Relaxed surfaces of HgV2O6 (Pbcn)

Miller indices refer to the conventional cell with roughly a = 14.0 Å, b = 5.8 Å, c = 5.0 Å. A slab's termination, or an adsorbate's site, needn't be the most stable one. Unless it was free, the lattice is the bulk crystal's, which may come from another functional.

A (011) slab (12 Hg, 72 O and 24 V atoms), relaxed in r2SCAN+rVV10:
108
Lattice="7.5414 0 0 0 14.4012 0 0 0 25.8015" pbc="T T F"
O 0.632 4.263 6.469
O 0.01 9.058 6.608
O 6.097 13.548 7.249
Hg 0.184 0.317 7.478
O 5.894 3.088 7.567
O 3.275 7.646 7.635
O 1.715 1.603 7.746
V 7.279 4.239 7.768
V 0.113 9.892 7.944
Hg 5.035 6.818 7.985
O 1.656 10.803 8.058
O 6.789 5.829 8.243
O 6.231 10.961 8.198
V 5.436 12.518 8.446
O 3.681 12.617 8.363
O 3.343 3.564 8.625
Hg 2.024 6.848 8.989
V 2.305 2.405 9.13
V 5.34 2.427 9.126
O 1.207 13.147 9.138
O 0.678 3.689 9.215
O 0.182 8.79 9.269
V 2.278 11.885 9.292
O 3.932 1.35 9.416
O 6.518 1.33 9.389
O 5.871 13.102 9.93
O 3.698 10.77 10.053
O 3.994 5.812 10.224
O 5.738 3.691 10.272
O 5.619 8.967 10.463
O 1.173 5.863 10.643
O 1.019 10.812 10.65
O 1.736 1.704 10.751
V 7.521 4.676 10.803
O 3 8.391 10.906
V 7.318 9.647 10.947
Hg 0.335 0.005 11
O 2.641 12.78 11.13
Hg 4.277 14.336 11.12
V 4.139 9.568 11.174
O 3.249 3.533 11.392
V 4.475 4.835 11.394
O 6.275 5.67 11.485
O 6.254 10.84 11.917
O 6.082 1.403 12.031
O 0.378 3.63 12.06
O 0.336 8.539 12.054
V 2.353 2.423 12.549
O 0.343 12.818 12.513
Hg 2.321 7.164 12.592
O 3.282 10.662 12.607
V 2.136 11.98 12.609
O 3.463 1.24 12.886
O 3.992 5.68 12.859
O 4.768 8.722 12.943
O 5.297 13.162 12.916
V 6.624 2.421 13.192
O 5.478 3.739 13.195
Hg 6.439 7.237 13.21
O 0.876 1.583 13.289
V 6.407 11.978 13.252
O 0.883 5.863 13.748
O 0.84 10.771 13.741
O 2.678 12.998 13.77
O 2.506 3.561 13.885
O 2.485 8.731 14.317
V 4.285 9.567 14.407
O 5.511 10.868 14.41
V 4.621 4.833 14.627
Hg 4.483 0.065 14.682
O 6.119 1.621 14.672
Hg 0.883 14.396 14.802
V 1.442 4.754 14.854
O 5.76 6.011 14.896
V 1.239 9.725 14.999
O 7.024 12.697 15.051
O 0.2 3.589 15.151
O 0.045 8.538 15.158
O 3.142 5.435 15.338
O 3.022 10.71 15.529
O 4.766 8.589 15.578
O 5.062 3.631 15.748
O 2.889 1.299 15.871
O 2.242 13.071 16.413
O 4.828 13.051 16.385
V 6.482 2.516 16.509
O 1.037 5.612 16.533
O 0.541 10.712 16.587
O 0.011 1.254 16.664
V 3.42 11.974 16.675
V 6.455 11.996 16.672
Hg 6.736 7.553 16.813
O 5.417 10.837 17.177
O 5.079 1.784 17.438
V 3.324 1.883 17.355
O 2.529 3.441 17.603
O 1.971 8.572 17.559
O 7.104 3.599 17.743
Hg 3.726 7.583 17.816
V 1.105 4.509 17.858
V 1.481 10.163 18.034
O 7.045 12.798 18.055
O 5.486 6.755 18.167
O 2.866 11.313 18.235
Hg 1.034 14.084 18.323
O 2.663 0.854 18.553
O 1.209 5.343 19.194
O 0.587 10.139 19.332

A (001) slab (12 Hg, 72 O and 24 V atoms), relaxed in r2SCAN+rVV10:
108
Lattice="5.7473 0 0 0 14.4012 0 0 0 29.4602" pbc="T T F"
O 0.444 8.57 6.81
O 3.318 13.032 6.81
O 2.044 1.989 7.263
O 4.917 5.212 7.263
Hg 2.261 8.317 7.602
Hg 5.135 13.285 7.602
O 4.722 10.632 7.894
O 1.848 10.97 7.894
V 5.325 9.168 8.2
V 2.451 12.434 8.2
O 3.981 8.036 8.543
O 1.108 13.566 8.543
V 2.167 2.583 8.719
V 5.041 4.618 8.719
O 3.69 3.474 9.124
O 0.817 3.726 9.124
O 0.549 8.936 9.647
O 3.423 12.665 9.647
O 2.414 1.38 9.886
O 5.288 5.82 9.886
O 5.106 1.395 10.262
O 2.232 5.806 10.262
O 2.269 10.746 10.721
O 5.143 10.856 10.721
Hg 3.993 7.404 10.887
Hg 1.12 14.197 10.887
V 4.015 2.359 10.97
V 1.142 4.841 10.97
V 1.126 9.702 11.233
V 4 11.9 11.233
O 2.102 3.515 11.641
O 4.975 3.686 11.641
O 2.113 8.397 11.712
O 4.986 13.205 11.712
O 5.232 8.74 12.232
O 2.358 12.862 12.232
O 3.448 1.53 12.348
O 0.575 5.671 12.348
O 0.764 1.33 12.737
O 3.637 5.871 12.737
O 0.914 10.677 12.916
O 3.787 10.925 12.916
V 1.82 2.444 13.311
V 4.693 4.757 13.311
Hg 1.596 7.255 13.566
Hg 4.469 14.347 13.566
V 4.699 9.607 13.658
V 1.826 11.995 13.658
O 0.853 3.632 14.103
O 3.726 3.568 14.103
O 3.525 8.589 14.229
O 0.652 13.012 14.229
O 2.46 1.564 14.739
O 5.334 5.637 14.739
O 0.414 8.764 14.721
O 3.287 12.837 14.721
O 5.096 1.389 15.231
O 2.222 5.812 15.231
O 2.021 10.833 15.357
O 4.895 10.769 15.357
V 3.922 2.406 15.802
V 1.048 4.794 15.802
Hg 1.278 0.054 15.894
Hg 4.152 7.146 15.894
V 1.054 9.644 16.15
V 3.928 11.958 16.15
O 1.96 3.477 16.544
O 4.834 3.724 16.544
O 2.11 8.531 16.723
O 4.984 13.071 16.723
O 5.172 8.73 17.112
O 2.299 12.872 17.112
O 3.389 1.539 17.228
O 0.515 5.661 17.228
O 0.761 1.196 17.748
O 3.635 6.004 17.748
O 0.772 10.715 17.82
O 3.646 10.887 17.82
V 1.747 2.501 18.228
V 4.621 4.7 18.228
V 4.606 9.56 18.49
V 1.732 12.042 18.49
Hg 4.628 0.204 18.573
Hg 1.754 6.997 18.573
O 0.604 3.545 18.739
O 3.478 3.655 18.739
O 3.515 8.596 19.198
O 0.641 13.006 19.198
O 0.459 8.581 19.574
O 3.333 13.021 19.574
O 2.324 1.736 19.813
O 5.198 5.465 19.813
O 4.931 10.675 20.336
O 2.057 10.927 20.336
V 0.706 9.783 20.741
V 3.58 11.818 20.741
O 4.64 0.835 20.918
O 1.766 6.366 20.918
V 3.296 1.967 21.26
V 0.422 5.234 21.26
O 3.899 3.431 21.566
O 1.026 3.769 21.566
Hg 0.613 1.117 21.858
Hg 3.486 6.084 21.858
O 0.83 9.189 22.197
O 3.703 12.413 22.197
O 2.43 1.369 22.65
O 5.303 5.831 22.65

A (201) slab (12 Hg, 72 O and 24 V atoms), relaxed in r2SCAN+rVV10 with the first 46 atoms held:
108
Lattice="5.7473 0 0 0 17.3999 0 0 0 28.1881" pbc="T T F"
O 3.73 8.67 11.668
O 0.856 8.76 11.729
V 4.659 10.156 11.653
V 1.785 1.367 11.784
O 3.537 11.345 11.823
O 2.21 14.275 12.324
V 3.962 6.854 12.363
O 4.891 16.861 12.418
V 1.088 15.465 12.494
O 2.018 16.951 12.479
O 0.664 1.966 12.826
O 5.303 14.176 12.847
O 3.318 1.516 13.112
Hg 4.432 3.425 13.084
O 3.318 5.334 13.056
Hg 1.559 12.125 13.084
O 0.664 4.885 13.342
O 5.303 10.075 13.32
O 2.018 7.3 13.688
O 4.891 7.39 13.749
V 1.088 8.786 13.673
O 2.21 9.975 13.844
V 3.962 17.397 13.804
O 3.537 12.905 14.344
V 1.785 5.484 14.384
O 0.856 15.491 14.439
V 4.659 14.095 14.515
O 3.73 15.581 14.5
O 5.084 0.596 14.846
O 0.444 12.806 14.868
O 2.429 0.146 15.132
Hg 1.315 2.055 15.104
O 2.429 3.964 15.076
Hg 4.189 10.755 15.104
O 0.444 8.705 15.341
O 5.084 3.515 15.362
O 3.73 5.93 15.709
V 4.659 7.416 15.694
O 0.856 6.019 15.77
V 1.785 16.027 15.825
O 3.537 8.605 15.864
V 3.962 4.114 16.405
O 2.21 11.535 16.365
V 1.088 12.725 16.535
O 4.891 14.121 16.459
O 2.018 14.211 16.52
O 3.889 9.78 7.198
O 1.679 17.094 7.738
O 5.119 2.053 8.399
V 0.92 0.982 8.603
O 2.113 2.09 8.57
O 1.904 11.058 8.649
V 3.349 9.996 8.659
Hg 1.693 15.32 8.75
O 5.15 16.88 8.798
O 3.387 4.225 8.928
Hg 4.581 5.817 9.018
O 5.199 12.749 9.027
O 0.179 7.338 9.225
O 2.539 8.503 9.21
V 4.036 2.652 9.615
V 0.873 12.141 9.615
O 4.729 10.146 9.733
O 1.953 13.468 9.678
V 1.381 7.846 10.321
O 3.481 15.631 10.335
O 0.888 0.729 10.383
O 3.755 0.957 10.439
V 4.672 16.783 10.389
O 5.104 3.333 10.723
O 2.298 6.537 10.935
O 0.424 15.552 10.855
Hg 1.268 4.623 11.036
Hg 4.108 13.559 10.976
O 2.434 2.848 11.062
O 0.531 11.519 11.219
O 5.121 6.237 11.396
O 0.627 16.644 16.792
O 5.216 11.362 16.969
O 3.313 2.632 17.126
Hg 4.479 0.858 17.152
Hg 1.639 9.321 17.212
O 5.323 7.329 17.333
O 3.449 16.343 17.253
O 0.643 2.148 17.465
O 1.992 4.523 17.749
O 4.86 4.751 17.805
V 1.075 6.098 17.799
O 2.266 7.249 17.853
V 4.367 15.035 17.867
O 3.794 9.413 18.51
O 1.018 12.735 18.455
V 1.711 2.829 18.573
V 4.875 10.74 18.573
O 3.209 14.377 18.978
O 5.568 15.543 18.963
O 0.549 10.131 19.161
Hg 1.166 17.064 19.17
O 2.36 1.255 19.26
O 0.597 6 19.39
Hg 4.054 7.561 19.438
O 3.844 11.823 19.539
V 2.398 12.884 19.529
O 3.634 3.391 19.618
V 4.827 4.498 19.585
O 0.628 3.428 19.789
O 4.068 5.786 20.45
O 1.858 13.1 20.99

A (102) slab (20 Hg, 120 O and 40 V atoms), relaxed in r2SCAN+rVV10 with the first 82 atoms held:
180
Lattice="5.7473 0 0 0 29.2133 0 0 0 28.2306" pbc="T T F"
O 0.856 10.928 11.544
O 4.891 25.534 11.544
O 3.73 11.035 11.562
O 2.018 25.641 11.562
Hg 1.559 7.303 11.708
Hg 4.189 21.91 11.708
O 3.73 3.572 11.854
O 0.856 3.679 11.872
O 2.018 18.179 11.854
O 4.891 18.286 11.872
O 2.429 1.521 12.094
O 3.318 16.128 12.094
V 4.659 9.689 12.193
V 1.088 24.296 12.193
O 5.084 1.231 12.541
O 3.537 8.536 12.531
O 0.664 15.838 12.541
O 2.21 23.143 12.531
V 1.785 11.99 12.583
V 3.962 26.597 12.583
O 5.303 5.536 12.775
O 0.444 20.143 12.775
Hg 4.432 14.403 12.912
Hg 1.315 29.009 12.912
O 0.444 8.663 13.049
O 5.303 23.269 13.049
V 3.962 2.208 13.241
V 1.785 16.815 13.241
O 2.21 5.663 13.292
O 0.664 12.968 13.283
O 3.537 20.269 13.292
O 5.084 27.574 13.283
V 1.088 4.509 13.631
V 4.659 19.116 13.631
O 3.318 12.677 13.73
O 2.429 27.284 13.73
O 4.891 10.52 13.951
O 2.018 10.627 13.969
O 0.856 25.126 13.951
O 3.73 25.233 13.969
Hg 4.189 6.895 14.115
Hg 1.559 21.502 14.115
O 2.018 3.164 14.261
O 4.891 3.271 14.279
O 3.73 17.771 14.261
O 0.856 17.878 14.279
O 3.318 1.113 14.501
O 2.429 15.72 14.501
V 1.088 9.281 14.6
V 4.659 23.888 14.6
O 0.664 0.823 14.948
O 2.21 8.128 14.938
O 5.084 15.43 14.948
O 3.537 22.735 14.938
V 3.962 11.582 14.99
V 1.785 26.189 14.99
O 0.444 5.128 15.182
O 5.303 19.735 15.182
Hg 1.315 13.995 15.319
Hg 4.432 28.601 15.319
O 5.303 8.255 15.456
O 0.444 22.861 15.456
V 1.785 1.8 15.648
V 3.962 16.407 15.648
O 3.537 5.255 15.699
O 5.084 12.56 15.69
O 2.21 19.861 15.699
O 0.664 27.166 15.69
V 4.659 4.101 16.038
V 1.088 18.708 16.038
O 2.429 12.269 16.137
O 3.318 26.876 16.137
O 0.856 10.112 16.358
O 3.73 10.219 16.376
O 4.891 24.718 16.358
O 2.018 24.825 16.376
Hg 1.559 6.487 16.522
Hg 4.189 21.094 16.522
O 3.73 2.756 16.668
O 0.856 2.863 16.686
O 2.018 17.362 16.668
O 4.891 17.47 16.686
O 3.94 3.261 7.175
O 2.203 18.071 7.319
O 5.4 19.902 7.439
O 0.446 5.647 7.561
O 0.206 16.389 7.563
Hg 1.492 20.576 7.82
Hg 4.642 15.008 8.134
O 2.73 6.67 8.365
O 3.292 21.141 8.409
V 1.345 17.358 8.47
O 4.759 23.789 8.588
V 3.682 3.38 8.724
O 3.465 13.517 8.741
V 1.381 5.704 8.829
V 4.471 20.009 8.903
O 0.962 25.641 9.082
O 5.039 11.262 9.161
O 3.814 26.105 9.242
O 2.073 4.011 9.323
O 1.605 9.07 9.339
O 1.883 28.051 9.332
Hg 3.95 7.945 9.388
O 2.103 11.576 9.376
O 4.984 4.166 9.545
O 2.413 16.366 9.508
O 3.749 18.565 9.478
O 3.336 1.881 9.569
O 0.761 18.645 9.561
V 5.248 24.873 9.625
V 0.916 10.501 9.748
V 2.307 26.598 9.868
V 3.988 12.389 9.997
O 0.627 1.67 10.158
O 5.127 16.283 10.216
O 0.451 6.195 10.268
O 5.28 20.719 10.272
Hg 4.072 0.179 10.418
Hg 1.38 14.738 10.473
O 5.175 9.053 10.589
O 0.408 23.653 10.702
V 1.737 2.611 10.806
O 5.095 13.366 10.78
V 3.964 17.238 10.84
O 3.494 6.018 10.938
O 2.214 20.64 10.88
V 4.659 4.922 11.237
V 1.098 19.514 11.208
O 2.46 13.096 11.349
O 3.318 27.692 11.31
O 2.429 0.706 16.921
O 3.288 15.301 16.882
V 4.65 8.883 17.023
V 1.088 23.475 16.993
O 2.253 22.38 17.293
O 3.534 7.757 17.35
V 1.783 11.159 17.391
V 4.01 25.786 17.424
O 5.339 4.744 17.529
O 0.653 15.031 17.45
O 0.573 19.344 17.641
Hg 4.367 13.66 17.757
Hg 1.675 28.219 17.813
O 0.467 7.678 17.959
O 0.62 12.114 18.015
O 5.296 22.202 17.963
O 5.12 26.727 18.073
V 1.76 16.008 18.233
V 3.44 1.799 18.362
V 4.831 17.896 18.483
V 0.499 3.525 18.606
O 4.986 9.752 18.669
O 3.335 12.031 18.723
O 0.764 24.231 18.686
O 2.411 26.517 18.662
O 1.998 9.832 18.753
Hg 1.798 20.452 18.842
O 3.864 0.347 18.899
O 3.645 16.822 18.854
O 4.142 19.328 18.891
O 3.675 24.386 18.908
O 1.933 2.292 18.989
O 4.785 2.756 19.148
O 0.708 17.135 19.069
V 1.276 8.389 19.327
V 4.367 22.693 19.402
O 2.282 14.88 19.489
V 2.066 25.017 19.507
O 0.988 4.608 19.643
O 2.456 7.256 19.822
V 4.402 11.039 19.76
O 3.017 21.728 19.865
Hg 1.105 13.389 20.097
Hg 4.255 7.821 20.411
O 5.541 12.008 20.667
O 5.301 22.75 20.669
O 0.347 8.495 20.792
O 3.544 10.326 20.911
O 1.808 25.136 21.055

A (112) slab (20 Hg, 120 O and 40 V atoms), relaxed in r2SCAN+rVV10 with the first 68 atoms held:
180
Lattice="12.4886 0 0 -5.2898 14.5754 0 0 0 25.8951" pbc="T T F"
O 8.279 3.446 10.924
O -2.187 12.848 10.912
O -0.458 5.578 11.026
V 7.692 9.615 10.97
V 10.399 2.35 11.114
O 3.97 5.824 11.23
Hg 1.912 7.194 11.235
O -3.61 10.886 11.193
Hg -0.733 14.482 11.235
O 11.637 1.289 11.326
O 3.24 12.901 11.255
O 0.965 3.624 11.356
O 8.992 5.904 11.743
O 1.565 10.849 11.658
V 5.047 12.094 11.72
V -0.555 9.746 11.811
V 7.754 4.829 11.864
O -1.794 8.672 11.932
V 2.151 2.481 11.955
O 5.634 3.727 12.017
O 6.234 10.952 12.319
O -4.439 13.286 12.349
Hg 7.932 0.094 12.44
O 3.959 1.674 12.42
Hg 5.287 7.382 12.44
O 3.229 8.752 12.445
O 10.809 3.69 12.482
O 7.657 8.998 12.649
V -3.2 12.226 12.561
V -0.493 4.96 12.705
O 9.386 1.728 12.763
O -1.08 11.129 12.751
O 1.314 5.871 12.902
O 0.584 13.366 12.862
O 1.325 1.556 13.033
O 0.595 9.051 12.993
O 2.989 3.793 13.144
O 5.012 13.194 13.132
O 6.741 5.924 13.246
V 2.402 9.961 13.19
V 5.109 2.696 13.334
O 3.589 11.232 13.413
Hg 11.755 0.252 13.456
O 6.347 1.636 13.546
O -1.32 6.17 13.45
Hg 9.111 7.54 13.456
O -2.05 13.248 13.475
O 8.164 3.97 13.576
O -3.725 11.195 13.878
V -0.242 12.441 13.94
O 3.703 6.25 13.963
V 6.644 10.093 14.031
V 2.464 5.176 14.084
V 9.35 2.827 14.175
O 0.344 4.073 14.237
O 5.405 9.018 14.152
O 0.944 11.298 14.54
O 11.158 2.021 14.64
O 2.76 13.632 14.569
Hg 2.642 0.44 14.66
O 5.519 4.036 14.703
Hg -0.003 7.728 14.66
O -2.061 9.098 14.665
V 3.999 12.572 14.781
V 6.705 5.307 14.925
O 2.367 9.344 14.87
O 4.096 2.074 14.984
O 6.119 11.476 14.972
O 5.95 4.032 6.338
O 2.792 12.255 6.353
Hg 4.091 13.785 6.808
O 7.098 11.659 7.057
O 10.565 0.729 7.211
O 9.861 3.614 7.274
O 1.313 9.91 7.32
O 3.884 2.794 7.522
O 1.561 7.224 7.545
V 2.63 10.999 7.495
V 5.339 3.687 7.754
O 2.055 0.783 7.874
O 4.084 10.326 7.927
Hg 3.325 6.312 7.982
O -0.933 8.16 8.084
O 7.471 0.643 8.241
O 5.888 8.063 8.16
Hg 0.553 14.003 8.215
O -0.48 5.101 8.256
V 0.65 8.452 8.298
Hg 6.742 14.459 8.263
O -0.948 12.642 8.428
V 10.398 4.493 8.468
O -3.027 10.967 8.495
V 7.76 11.564 8.503
O 4.99 5.284 8.593
Hg 7.403 6.731 8.654
V 2.909 1.763 8.799
O 1.361 3.138 8.827
O 9.282 5.825 8.812
O 6.595 3.07 8.866
O 2.062 11.894 8.949
O 4.296 0.832 9.249
O -4.508 13.129 9.161
V 5.064 9.041 9.289
O 3.652 8.238 9.536
O 6.739 10.466 9.491
V -1.872 11.782 9.542
V 7.611 1.76 9.593
V 0.627 4.392 9.615
O 1.806 5.536 9.642
O 10.981 3.44 9.841
O 9.301 1.387 10.042
O 0.807 8.618 10.029
O 3.883 3.442 10.11
O 8.527 8.457 10.137
Hg -1.925 7.153 10.166
O -0.814 10.588 10.164
O 2.181 1.501 10.548
V 2.658 11.513 10.548
V 4.913 4.644 10.595
O 6.635 5.509 10.598
O 4.127 10.688 10.584
O 5.744 12.94 10.582
O 6.697 1.019 10.749
O 5.896 8.654 10.779
O 8.502 6.267 15.116
O -4.788 13.903 15.146
O 8.654 1.982 15.313
V -0.749 3.409 15.347
O 10.271 4.234 15.311
O 7.763 9.413 15.297
V -3.004 10.277 15.301
O -0.272 13.42 15.347
O 2.723 4.334 15.731
Hg 3.834 7.769 15.729
O 5.87 6.465 15.758
O -1.974 11.48 15.785
O 1.102 6.304 15.866
O 5.096 13.535 15.854
O 3.416 11.482 16.054
O 0.103 9.386 16.253
V 1.282 10.53 16.28
V 6.787 13.162 16.302
V 3.781 3.14 16.354
O 7.658 4.456 16.404
O -1.743 6.684 16.359
V 9.333 5.881 16.606
O -2.387 14.09 16.646
O 6.417 1.793 16.734
O -0.153 3.028 16.946
O 7.802 11.851 17.029
O 5.116 9.097 17.084
O 0.548 11.784 17.068
V -1 13.159 17.096
Hg 6.995 8.191 17.241
O -3.081 9.638 17.302
V 6.638 3.358 17.392
O 4.936 3.955 17.4
V 4 10.429 17.427
O 2.857 2.28 17.467
Hg 7.656 0.463 17.632
V 1.259 6.469 17.597
O 2.389 9.821 17.639
Hg 1.356 0.919 17.68
O 8.509 6.859 17.735
O 6.926 14.279 17.654
O 2.842 6.762 17.811
Hg -1.416 8.61 17.913
O 10.313 4.596 17.968
O -0.146 14.139 18.021
V -3.43 11.234 18.141
V -0.721 3.923 18.4
O 0.348 7.698 18.35
O -1.975 12.128 18.373
O 0.596 5.012 18.576
O 4.537 11.308 18.622
O 3.832 14.193 18.684
O 7.299 3.263 18.838
Hg 10.307 1.137 19.087
O -0.883 2.667 19.543
O 8.448 10.889 19.557
